Relaxed structures from a DFT study of these cases:
- tetraisopropoxohafnium adsorbed on a full inhibitor layer of butanethiol (bound by BuSH → C4H9S* + ½ H2; 5.7 per nm²) on bare Ru(0001)
- the reaction Hf(OiPr)4 → C12H27HfO4* + H* (by C-H scission; Hf(OiPr)4 = tetraisopropoxohafnium) at a full inhibitor layer of butanethiol (bound by BuSH → C4H9S* + ½ H2; 5.7 per nm²) on bare Ru(0001)
- the reaction [C4H9S]* + Hf(OiPr)4 → OiPr* + [C4H9S]Hf(OiPr)3 (Hf(OiPr)4 = tetraisopropoxohafnium) at a full inhibitor layer of butanethiol (bound by BuSH → C4H9S* + ½ H2; 5.7 per nm²) on bare Ru(0001)
- the reaction Hf(OiPr)4 → Hf(OiPr)3* + OiPr* (Hf(OiPr)4 = tetraisopropoxohafnium) at a full inhibitor layer of butanethiol (bound by BuSH → C4H9S* + ½ H2; 5.7 per nm²) on bare Ru(0001)
- tetraisopropoxohafnium adsorbed on a full inhibitor layer of butanethiol (bound by BuSH → C4H9S* + ½ H2; 5.7 per nm²), less one molecule per cell, on bare Ru(0001)
- the reaction Hf(OiPr)4 → C12H27HfO4* + H* (by C-H scission; Hf(OiPr)4 = tetraisopropoxohafnium) at a full inhibitor layer of butanethiol (bound by BuSH → C4H9S* + ½ H2; 5.7 per nm²), less one molecule per cell, on bare Ru(0001)
- the reaction Hf(OiPr)4 → Hf(OiPr)3* + OiPr* (Hf(OiPr)4 = tetraisopropoxohafnium) at a full inhibitor layer of butanethiol (bound by BuSH → C4H9S* + ½ H2; 5.7 per nm²), less one molecule per cell, on bare Ru(0001)
- the reaction [C4H9S]* + Hf(OiPr)4 → OiPr* + [C4H9S]Hf(OiPr)3 (Hf(OiPr)4 = tetraisopropoxohafnium) at a full inhibitor layer of butanethiol (bound by BuSH → C4H9S* + ½ H2; 5.7 per nm²), less one molecule per cell, on bare Ru(0001)

They can include metastable forms and reference structures, such as a clean host or a free molecule. Learned potentials proposed many of the starting structures, and made any amorphous part.

A slab (C44H100HfO4Ru100S8), relaxed in r2SCAN+rVV10 with the first 50 atoms held:
257
Lattice="13.485 0 0 -6.7425 11.6784 0 0 0 32.5" pbc="T T F"
Ru 0 1.557 6
Ru 2.697 1.557 6
Ru 5.394 1.557 6
Ru 8.091 1.557 6
Ru 10.788 1.557 6
Ru -1.349 3.893 6
Ru 1.348 3.893 6
Ru 4.045 3.893 6
Ru 6.742 3.893 6
Ru 9.439 3.893 6
Ru -2.697 6.229 6
Ru 0 6.229 6
Ru 2.697 6.229 6
Ru 5.394 6.229 6
Ru 8.091 6.229 6
Ru -4.046 8.564 6
Ru -1.349 8.564 6
Ru 1.348 8.564 6
Ru 4.045 8.564 6
Ru 6.742 8.564 6
Ru -5.394 10.9 6
Ru -2.697 10.9 6
Ru 0 10.9 6
Ru 2.697 10.9 6
Ru 5.394 10.9 6
Ru 1.348 0.779 8.126
Ru 4.045 0.779 8.126
Ru 6.742 0.779 8.126
Ru 9.439 0.779 8.126
Ru 12.136 0.779 8.126
Ru 0 3.114 8.126
Ru 2.697 3.114 8.126
Ru 5.394 3.114 8.126
Ru 8.091 3.114 8.126
Ru 10.788 3.114 8.126
Ru -1.349 5.45 8.126
Ru 1.348 5.45 8.126
Ru 4.045 5.45 8.126
Ru 6.742 5.45 8.126
Ru 9.439 5.45 8.126
Ru -2.697 7.786 8.126
Ru 0 7.786 8.126
Ru 2.697 7.786 8.126
Ru 5.394 7.786 8.126
Ru 8.091 7.786 8.126
Ru -4.046 10.121 8.126
Ru -1.349 10.121 8.126
Ru 1.348 10.121 8.126
Ru 4.045 10.121 8.126
Ru 6.742 10.121 8.126
Ru 5.385 1.557 10.24
Ru 8.095 1.552 10.241
Ru 10.788 1.556 10.229
Ru -1.357 3.889 10.244
Ru 6.737 3.896 10.248
Ru -2.704 6.241 10.227
Ru -0.002 6.224 10.232
Ru 5.4 6.233 10.248
Ru 8.092 6.229 10.246
Ru -4.047 8.57 10.229
Ru -1.353 8.556 10.249
Ru 1.354 8.555 10.25
Ru 4.052 8.563 10.232
Ru 0.005 10.906 10.245
Ru 2.705 10.904 10.234
Ru 0.009 1.553 10.27
Ru 2.682 1.563 10.264
Ru 1.359 3.889 10.265
Ru 4.039 3.889 10.258
Ru 9.445 3.894 10.251
Ru 2.698 6.227 10.257
Ru 6.743 8.567 10.253
Ru -5.388 10.911 10.264
Ru -2.706 10.903 10.256
Ru 5.397 10.901 10.262
Ru 12.185 0.742 12.348
Ru 1.351 0.776 12.315
Ru 4.024 0.769 12.324
Ru 6.79 0.772 12.305
Ru 9.444 0.76 12.311
Ru -0.006 3.119 12.328
Ru 5.41 3.102 12.319
Ru 10.792 3.102 12.315
Ru 8.086 3.153 12.306
Ru -1.338 5.437 12.273
Ru 4.046 5.417 12.32
Ru 9.425 5.429 12.32
Ru 1.299 5.487 12.327
Ru 6.746 5.465 12.28
Ru -2.695 7.761 12.318
Ru -0.002 7.813 12.321
Ru 2.699 7.765 12.323
Ru 5.439 7.76 12.338
Ru 8.072 7.775 12.321
Ru -1.352 10.117 12.3
Ru 1.343 10.123 12.314
Ru 4.049 10.113 12.314
Ru -4.057 10.163 12.349
Ru 6.753 10.155 12.291
Ru 2.692 3.14 12.375
S 5.419 1.468 14.009
S 10.757 1.532 14.033
S -4.065 8.546 14.008
S 4.068 8.552 13.999
S -0.096 4.734 14.144
S 0.037 9.335 14.073
S 3.641 4.263 14.306
S 8.668 4.35 14.268
H 7.333 6.214 15.116
H -1.4 6.52 15.089
H 1.573 0.987 15.201
H 6.479 4.672 15.299
H 2.525 6.193 15.281
H -2.152 4.951 15.376
C 7.449 5.166 15.41
C -1.211 5.503 15.443
H 5.155 10.653 15.548
H 9.007 1.69 15.606
C 2.763 5.189 15.643
C 10.046 1.371 15.729
H 1.296 8.176 15.714
C 4.911 1.278 15.762
H 3.942 1.784 15.806
H 1.825 4.664 15.818
C -4.323 8.313 15.813
C 0.399 8.797 15.794
C 4.033 8.859 15.807
H -5.657 11.072 15.786
H 4.757 0.203 15.893
H 10.065 0.301 15.949
C 1.039 0.463 16.002
H -0.007 0.777 15.955
H -4.116 7.254 15.987
H 8.097 8.496 15.984
H 3.051 9.304 15.981
H -0.429 8.15 16.085
H 6.101 9.322 16.18
C 5.123 9.812 16.249
H 4.08 7.885 16.298
H -3.645 10.25 16.43
H 1.298 10.665 16.375
H 10.716 3.252 16.476
H -2.402 9.014 16.458
H 6.028 2.922 16.556
H 6.866 1.376 16.658
H 4.528 5.803 16.706
C -3.459 9.202 16.68
C 5.885 1.856 16.765
H 11.825 1.926 16.815
C 10.765 2.199 16.772
C 8.022 5.021 16.813
H 9.056 5.388 16.814
C -0.605 5.471 16.83
H 0.375 5.955 16.815
C 0.567 9.947 16.767
H 1.975 2.874 16.882
C 3.632 5.199 16.89
H -0.381 10.492 16.853
H 8.092 3.956 17.064
H 3.996 4.181 17.083
H -0.441 4.434 17.14
H 2.719 0.524 17.323
C 1.652 0.79 17.35
H 7.088 6.794 17.604
H -1.603 7.23 17.556
C 1.528 2.268 17.673
C 4.875 10.309 17.672
H 3.841 10.666 17.742
H 0.471 2.535 17.751
H -2.494 5.754 17.825
H 6.226 5.31 17.947
C 7.228 5.744 17.891
C -1.486 6.182 17.851
H 5.519 11.17 17.863
H 9.042 2.176 18.045
H 2.561 6.734 17.964
H 1.979 8.952 18.047
C 10.123 2.024 18.145
C 2.894 5.702 18.128
C 1.004 9.443 18.14
C 5.367 1.669 18.19
C -3.748 8.949 18.158
H 4.362 2.105 18.263
H 1.982 5.11 18.26
O 1.052 0.023 18.383
H 5.244 0.598 18.384
H -3.608 7.884 18.369
H -4.801 9.171 18.359
H 10.265 0.993 18.48
H 0.307 8.666 18.477
H 2.019 2.511 18.621
H 4.458 8.383 18.601
H 6.145 8.894 18.717
C 5.109 9.25 18.74
H 1.748 11.35 18.845
H 10.549 4.013 18.879
H -1.807 9.591 18.881
H -3.052 10.842 18.947
H 6.342 3.369 19.1
C -2.867 9.772 19.084
H 7.279 1.876 19.194
C 6.269 2.289 19.244
C 10.68 2.975 19.19
H 8.87 6.17 19.244
C 1.087 10.548 19.183
C 7.901 5.663 19.254
C -0.926 6.112 19.266
H 4.638 6.225 19.321
H 0.07 6.559 19.313
H 11.745 2.79 19.353
C 3.732 5.62 19.398
H 0.105 10.99 19.369
H 8.082 4.626 19.543
H 4.044 4.588 19.589
H -0.837 5.076 19.601
H 4.918 9.648 19.74
H 7.29 6.126 20.032
H -1.565 6.642 19.977
H -3.054 9.535 20.133
H 1.473 10.175 20.133
H 10.175 2.852 20.151
H 5.893 2.111 20.253
H 3.173 5.966 20.27
Hf -5.894 11.642 20.308
H 3.68 2.375 20.605
H 9.962 0.431 20.8
O 12.575 0.637 20.781
H 8.629 7.992 21.032
O -5.673 9.848 20.959
O 2.16 1.117 21.077
H 6.145 7.833 21.199
C 3.164 2.002 21.502
H 1.797 3.668 21.582
C 8.072 8.678 21.688
C 10.435 0.198 21.755
H 4.589 0.413 21.812
H 3.869 10.798 21.795
C 11.753 0.943 21.886
H 11.554 2.023 21.863
C 6.758 8.021 22.081
C 2.536 3.182 22.224
C 4.164 1.252 22.366
H 3.295 3.919 22.495
H 9.748 0.468 22.56
H 6.934 7.072 22.594
H -3.629 9.496 22.592
H 4.977 1.908 22.683
H 6.2 8.679 22.753
C -4.554 9.006 22.899
H 2.036 2.844 23.136
C 12.47 0.608 23.186
H -0.064 1.142 23.246
H 5.928 11.212 23.234
H 3.665 0.86 23.256
H -4.301 8.102 23.457
H -5.095 9.684 23.565
H 11.867 0.884 24.054

A slab (C32H72Ru100S8), relaxed in r2SCAN+rVV10 with the first 50 atoms held:
212
Lattice="13.485 0 0 -6.7425 11.6784 0 0 0 27.5" pbc="T T F"
Ru 0 1.557 6
Ru 2.697 1.557 6
Ru 5.394 1.557 6
Ru 8.091 1.557 6
Ru 10.788 1.557 6
Ru -1.349 3.893 6
Ru 1.348 3.893 6
Ru 4.045 3.893 6
Ru 6.742 3.893 6
Ru 9.439 3.893 6
Ru -2.697 6.229 6
Ru 0 6.229 6
Ru 2.697 6.229 6
Ru 5.394 6.229 6
Ru 8.091 6.229 6
Ru -4.046 8.564 6
Ru -1.349 8.564 6
Ru 1.348 8.564 6
Ru 4.045 8.564 6
Ru 6.742 8.564 6
Ru -5.394 10.9 6
Ru -2.697 10.9 6
Ru 0 10.9 6
Ru 2.697 10.9 6
Ru 5.394 10.9 6
Ru 1.348 0.779 8.126
Ru 4.045 0.779 8.126
Ru 6.742 0.779 8.126
Ru 9.439 0.779 8.126
Ru 12.136 0.779 8.126
Ru 0 3.114 8.126
Ru 2.697 3.114 8.126
Ru 5.394 3.114 8.126
Ru 8.091 3.114 8.126
Ru 10.788 3.114 8.126
Ru -1.349 5.45 8.126
Ru 1.348 5.45 8.126
Ru 4.045 5.45 8.126
Ru 6.742 5.45 8.126
Ru 9.439 5.45 8.126
Ru -2.697 7.786 8.126
Ru 0 7.786 8.126
Ru 2.697 7.786 8.126
Ru 5.394 7.786 8.126
Ru 8.091 7.786 8.126
Ru -4.046 10.121 8.126
Ru -1.349 10.121 8.126
Ru 1.348 10.121 8.126
Ru 4.045 10.121 8.126
Ru 6.742 10.121 8.126
Ru 5.385 1.558 10.24
Ru 8.094 1.553 10.246
Ru 10.788 1.556 10.229
Ru -1.359 3.888 10.241
Ru 6.736 3.897 10.249
Ru -2.703 6.239 10.221
Ru -0.002 6.224 10.232
Ru 5.401 6.232 10.242
Ru 8.093 6.229 10.249
Ru -4.047 8.571 10.227
Ru -1.352 8.555 10.247
Ru 4.054 8.563 10.235
Ru 0.006 10.905 10.246
Ru 2.701 10.906 10.228
Ru 0.011 1.552 10.27
Ru 2.681 1.562 10.263
Ru 1.359 3.89 10.264
Ru 4.039 3.89 10.258
Ru 9.443 3.893 10.251
Ru 2.7 6.229 10.263
Ru 1.358 8.558 10.257
Ru 6.741 8.564 10.257
Ru -5.388 10.911 10.264
Ru -2.706 10.9 10.26
Ru 5.394 10.901 10.263
Ru 12.187 0.745 12.349
Ru 1.352 0.774 12.315
Ru 4.018 0.767 12.325
Ru 6.787 0.772 12.309
Ru 9.434 0.751 12.316
Ru -0.003 3.113 12.325
Ru 5.41 3.101 12.323
Ru 10.792 3.099 12.312
Ru 8.087 3.159 12.315
Ru -1.34 5.436 12.272
Ru 4.046 5.419 12.322
Ru 9.431 5.423 12.318
Ru 1.295 5.48 12.325
Ru 6.738 5.469 12.278
Ru -2.696 7.761 12.304
Ru 0.005 7.806 12.321
Ru 2.697 7.766 12.33
Ru 5.429 7.765 12.341
Ru 8.074 7.772 12.321
Ru -1.35 10.121 12.3
Ru 1.331 10.123 12.312
Ru 4.044 10.104 12.304
Ru 6.748 10.152 12.292
Ru 2.69 3.138 12.376
Ru -4.057 10.161 12.352
S 5.406 1.467 14.009
S 10.761 1.527 14.014
S -4.033 8.531 14
S 4.113 8.594 14.045
S -0.094 4.759 14.142
S 0.068 9.307 14.088
S 3.641 4.249 14.297
S 8.714 4.35 14.283
H 6.149 10.328 14.826
H 7.428 6.295 14.986
H -1.231 6.652 15.071
H 2.264 6.045 15.189
H 6.527 4.798 15.272
H -2.096 5.149 15.413
C 7.511 5.268 15.357
C -1.115 5.631 15.447
C 2.744 5.165 15.622
H 1.697 8.481 15.599
H 6.642 8.874 15.677
C 4.546 9.24 15.732
C 5.976 9.74 15.742
C 4.958 1.364 15.788
C 10.292 1.472 15.795
H 3.951 1.788 15.836
H 9.258 1.828 15.818
C -3.995 8.313 15.825
C 0.731 8.966 15.772
H 3.823 10.038 15.921
H 4.902 0.293 16.002
H 1.97 4.486 15.986
H -3.476 7.366 15.987
H 10.31 0.412 16.063
H 8.45 8.196 16.135
H 1.465 10.958 16.077
H 0.052 8.244 16.232
H -3.75 10.411 16.196
H 4.491 6.197 16.32
H -2.267 9.483 16.333
H 12.251 2.079 16.449
H 5.976 3.141 16.4
H 4.376 8.427 16.442
H 11.043 3.355 16.468
H 6.929 1.675 16.594
C -3.34 9.462 16.561
C 0.855 10.22 16.612
C 5.921 2.091 16.703
C 11.201 2.294 16.684
C 3.712 5.542 16.73
H -0.134 10.676 16.738
C 8.054 5.23 16.778
C -0.485 5.601 16.822
H 9.087 5.597 16.773
H 0.502 6.066 16.778
C 6.324 10.619 16.942
H -6.099 10.879 16.873
H 5.78 11.564 16.85
H 8.108 4.191 17.125
H 4.227 4.643 17.092
H -0.329 4.567 17.152
H 7.061 7.055 17.331
H -1.547 7.356 17.443
H 2.462 7.104 17.518
H 6.232 5.613 17.844
C 7.226 6.056 17.753
C -1.338 6.355 17.838
H -2.315 5.865 17.937
C 2.997 6.224 17.894
H 2.476 9.535 17.853
C 1.457 9.918 17.982
C -3.573 9.331 18.065
C 5.466 1.987 18.157
C 10.922 2.01 18.158
H 4.438 2.364 18.237
H 11.03 0.935 18.344
H 2.227 5.548 18.281
H -4.651 9.349 18.257
C 6.026 9.993 18.299
H 8.703 0.301 18.401
H 5.421 0.932 18.436
H 9.875 2.254 18.375
H -3.223 8.351 18.403
H 6.512 9.02 18.406
H 4.953 9.838 18.443
H 0.888 9.109 18.456
H -3.238 11.41 18.562
H 4.691 7.335 18.681
H -1.804 10.392 18.715
H -0.604 2.58 18.891
H 6.339 3.809 18.933
C -2.887 10.422 18.868
C 1.472 11.137 18.893
H 7.399 2.405 19.046
H -1.815 3.86 18.987
C 3.922 6.642 19.029
C 6.361 2.737 19.13
C 11.828 2.787 19.1
C 7.876 6.178 19.124
H 8.838 6.691 19.052
H 0.279 7.015 19.118
H 6.377 10.631 19.114
H 0.456 11.449 19.145
C -0.672 6.483 19.201
H 4.432 5.776 19.461
H 8.062 5.193 19.56
H -0.458 5.504 19.635
H 7.249 6.739 19.82
H 3.367 7.135 19.83
H 2.003 10.94 19.826
H -1.302 7.031 19.906
H -3.075 10.315 19.939
H 11.634 2.53 20.143
H 6.045 2.581 20.164

A slab (C32H72Ru100S8), relaxed in r2SCAN+rVV10 with the first 50 atoms held:
212
Lattice="13.485 0 0 -6.7425 11.6784 0 0 0 27.5" pbc="T T F"
Ru 0 1.557 6
Ru 2.697 1.557 6
Ru 5.394 1.557 6
Ru 8.091 1.557 6
Ru 10.788 1.557 6
Ru -1.349 3.893 6
Ru 1.348 3.893 6
Ru 4.045 3.893 6
Ru 6.742 3.893 6
Ru 9.439 3.893 6
Ru -2.697 6.229 6
Ru 0 6.229 6
Ru 2.697 6.229 6
Ru 5.394 6.229 6
Ru 8.091 6.229 6
Ru -4.046 8.564 6
Ru -1.349 8.564 6
Ru 1.348 8.564 6
Ru 4.045 8.564 6
Ru 6.742 8.564 6
Ru -5.394 10.9 6
Ru -2.697 10.9 6
Ru 0 10.9 6
Ru 2.697 10.9 6
Ru 5.394 10.9 6
Ru 1.348 0.779 8.126
Ru 4.045 0.779 8.126
Ru 6.742 0.779 8.126
Ru 9.439 0.779 8.126
Ru 12.136 0.779 8.126
Ru 0 3.114 8.126
Ru 2.697 3.114 8.126
Ru 5.394 3.114 8.126
Ru 8.091 3.114 8.126
Ru 10.788 3.114 8.126
Ru -1.349 5.45 8.126
Ru 1.348 5.45 8.126
Ru 4.045 5.45 8.126
Ru 6.742 5.45 8.126
Ru 9.439 5.45 8.126
Ru -2.697 7.786 8.126
Ru 0 7.786 8.126
Ru 2.697 7.786 8.126
Ru 5.394 7.786 8.126
Ru 8.091 7.786 8.126
Ru -4.046 10.121 8.126
Ru -1.349 10.121 8.126
Ru 1.348 10.121 8.126
Ru 4.045 10.121 8.126
Ru 6.742 10.121 8.126
Ru 0.013 1.553 10.249
Ru 5.388 1.557 10.24
Ru 8.092 1.553 10.237
Ru 10.791 1.558 10.229
Ru 6.735 3.897 10.249
Ru -2.702 6.241 10.24
Ru -0.007 6.228 10.236
Ru 5.399 6.238 10.248
Ru 8.093 6.228 10.245
Ru -4.047 8.572 10.232
Ru 4.051 8.561 10.23
Ru -2.704 10.905 10.248
Ru 0.006 10.906 10.247
Ru 2.703 10.906 10.241
Ru 2.683 1.561 10.257
Ru -1.356 3.891 10.257
Ru 1.354 3.888 10.255
Ru 4.042 3.89 10.256
Ru 9.445 3.897 10.257
Ru 2.696 6.231 10.266
Ru -1.356 8.554 10.26
Ru 1.353 8.557 10.256
Ru 6.742 8.564 10.257
Ru -5.387 10.91 10.26
Ru 5.399 10.903 10.253
Ru 12.195 0.745 12.336
Ru 1.346 0.777 12.312
Ru 4.018 0.764 12.321
Ru 6.783 0.772 12.304
Ru 9.426 0.754 12.312
Ru 0.01 3.143 12.334
Ru 5.409 3.106 12.316
Ru 10.792 3.108 12.317
Ru 8.089 3.158 12.308
Ru -1.345 5.45 12.315
Ru 4.045 5.425 12.321
Ru 9.419 5.424 12.33
Ru 1.338 5.478 12.297
Ru 6.746 5.472 12.277
Ru -2.692 7.759 12.328
Ru 0.004 7.826 12.322
Ru 2.692 7.767 12.331
Ru 5.428 7.769 12.342
Ru 8.07 7.782 12.321
Ru -1.357 10.107 12.301
Ru 1.35 10.118 12.316
Ru 4.055 10.119 12.312
Ru -4.055 10.169 12.346
Ru 6.755 10.161 12.29
Ru 2.685 3.138 12.358
S 5.416 1.445 14.004
S 10.798 1.46 13.991
S -4.099 8.589 14.017
S 4.042 8.567 14.015
S 0.033 9.378 14.107
S -0.229 4.614 14.16
S 3.618 4.243 14.283
S 8.616 4.354 14.291
H 7.002 6.12 14.854
H 6.323 4.496 15.073
C 7.209 5.114 15.241
H 11.396 3.609 15.253
H 1.93 5.698 15.313
H 1.21 7.865 15.511
C -1.22 4.143 15.642
H 5.809 10.072 15.583
H 8.615 0.649 15.673
C 2.774 5.11 15.677
H -0.543 7.736 15.731
C 0.292 8.436 15.677
H 4.254 11.58 15.732
C 5.041 1.025 15.755
C 10.718 0.954 15.757
H 3.951 1.075 15.832
C -4.591 8.781 15.782
C 4.052 8.874 15.837
H -5.368 9.548 15.756
H -2.338 5.947 15.916
H -1.384 11.66 15.851
H 3.28 9.632 16.002
H 3.545 5.783 16.065
H 8.443 7.829 16.077
H 1.608 3.42 16.242
H -0.589 3.451 16.208
H 6.107 8.464 16.193
C 9.331 1.158 16.331
H 11.496 1.514 16.28
H 9.077 2.223 16.295
H 3.737 7.943 16.315
C 5.432 9.318 16.287
H -2.945 10.052 16.295
C -1.66 5.31 16.498
H 6.801 1.946 16.568
H 5.364 2.952 16.626
C 2.342 4.083 16.711
C 7.579 5.161 16.713
H -2.711 8.364 16.736
C -3.454 9.17 16.699
H 1.157 10.084 16.747
C 5.724 1.927 16.759
H 8.477 5.776 16.848
H -0.799 5.924 16.781
C 0.387 9.321 16.902
H 3.198 3.45 16.973
H -0.557 9.857 17.05
H 7.851 4.153 17.051
H 6.095 6.646 17.18
H 10.247 4.22 17.449
H 5.596 5.007 17.523
C 6.449 5.692 17.587
H 0.98 5.416 17.715
C 5.475 9.883 17.711
H 5.02 10.877 17.716
C 9.207 0.625 17.759
C -2.354 4.79 17.754
H 2.816 11.266 17.782
H 8.148 0.585 18.031
C 1.769 4.706 17.985
H 1.629 7.926 17.966
H 6.525 10.03 17.984
C 0.71 8.495 18.146
C -3.982 9.466 18.102
H -4.629 10.349 18.054
C 5.452 1.45 18.183
H -3.389 6.632 18.248
H 5.859 0.438 18.295
H 4.368 1.359 18.331
H -1.69 4.078 18.259
H 3.338 6.192 18.284
H -0.08 7.748 18.288
H -4.624 8.638 18.428
H 11.032 1.49 18.579
H 1.286 3.922 18.579
H 3.722 8.913 18.559
C -2.75 5.887 18.729
C 9.964 1.436 18.802
H 9.589 2.461 18.846
C 2.818 5.408 18.84
H 5.219 8.013 18.791
C 4.791 9.016 18.761
H -2.255 10.539 18.835
C 6.877 5.875 19.037
H 7.114 2.494 19.105
H -1.866 6.406 19.109
H 7.596 6.693 19.132
C -2.878 9.691 19.122
H 5.578 3.349 19.214
H 3.574 4.697 19.186
H -2.232 8.813 19.197
C 6.039 2.36 19.25
H 1.688 10.036 19.323
H 7.361 4.972 19.418
C 0.861 9.329 19.411
H 10.189 5.487 19.586
H -0.044 9.906 19.614
H 2.371 5.874 19.722
H 6.03 6.097 19.69
H 9.857 0.997 19.797
H 4.895 9.453 19.756
H -3.284 9.895 20.115
H 5.886 1.955 20.252
H 1.056 8.697 20.28
